Relaxed crystal structures

Gd2CI (P63/mmc), relaxed in r2SCAN:
{"group": "P6_3/mmc", "cell": {"a": 3.822, "c": 14.919}, "sites": [["Gd", "4f", "1/3", "2/3", 0.0848], ["C", "2a", 0, 0, 0], ["I", "2d", "1/3", "2/3", 0.75]]}

Gd2CBr (P63/mmc), relaxed in r2SCAN:
{"group": "P6_3/mmc", "cell": {"a": 3.733, "c": 14.294}, "sites": [["Gd", "4f", "1/3", "2/3", 0.09], ["C", "2a", 0, 0, 0], ["Br", "2d", "1/3", "2/3", 0.75]]}

Lu2CI (P63/mmc), relaxed in r2SCAN:
{"group": "P6_3/mmc", "cell": {"a": 3.674, "c": 14.237}, "sites": [["Lu", "4f", "1/3", "2/3", 0.0842], ["C", "2a", 0, 0, 0], ["I", "2d", "1/3", "2/3", 0.75]]}

Sc2SiI (P63/mmc), relaxed in r2SCAN:
{"group": "P6_3/mmc", "cell": {"a": 3.994, "c": 13.916}, "sites": [["Sc", "4f", "1/3", "2/3", 0.0949], ["Si", "2a", 0, 0, 0], ["I", "2d", "1/3", "2/3", 0.75]]}

Y2CBr (P63/mmc), relaxed in r2SCAN:
{"group": "P6_3/mmc", "cell": {"a": 3.699, "c": 14.035}, "sites": [["Y", "4f", "1/3", "2/3", 0.09], ["C", "2a", 0, 0, 0], ["Br", "2d", "1/3", "2/3", 0.75]]}

Y2CBr (I41/amd), relaxed in r2SCAN:
{"group": "I4_1/amd", "origin": 1, "cell": {"a": 5.502, "c": 10.865}, "sites": [["Y", "8e", 0, 0, 0.218], ["C", "4a", 0, 0, 0], ["Br", "4b", 0, 0, 0.5]]}

Lu2CI (I41/amd), relaxed in r2SCAN:
{"group": "I4_1/amd", "origin": 1, "cell": {"a": 5.642, "c": 10.872}, "sites": [["Lu", "8e", 0, 0, 0.2075], ["C", "4a", 0, 0, 0], ["I", "4b", 0, 0, 0.5]]}
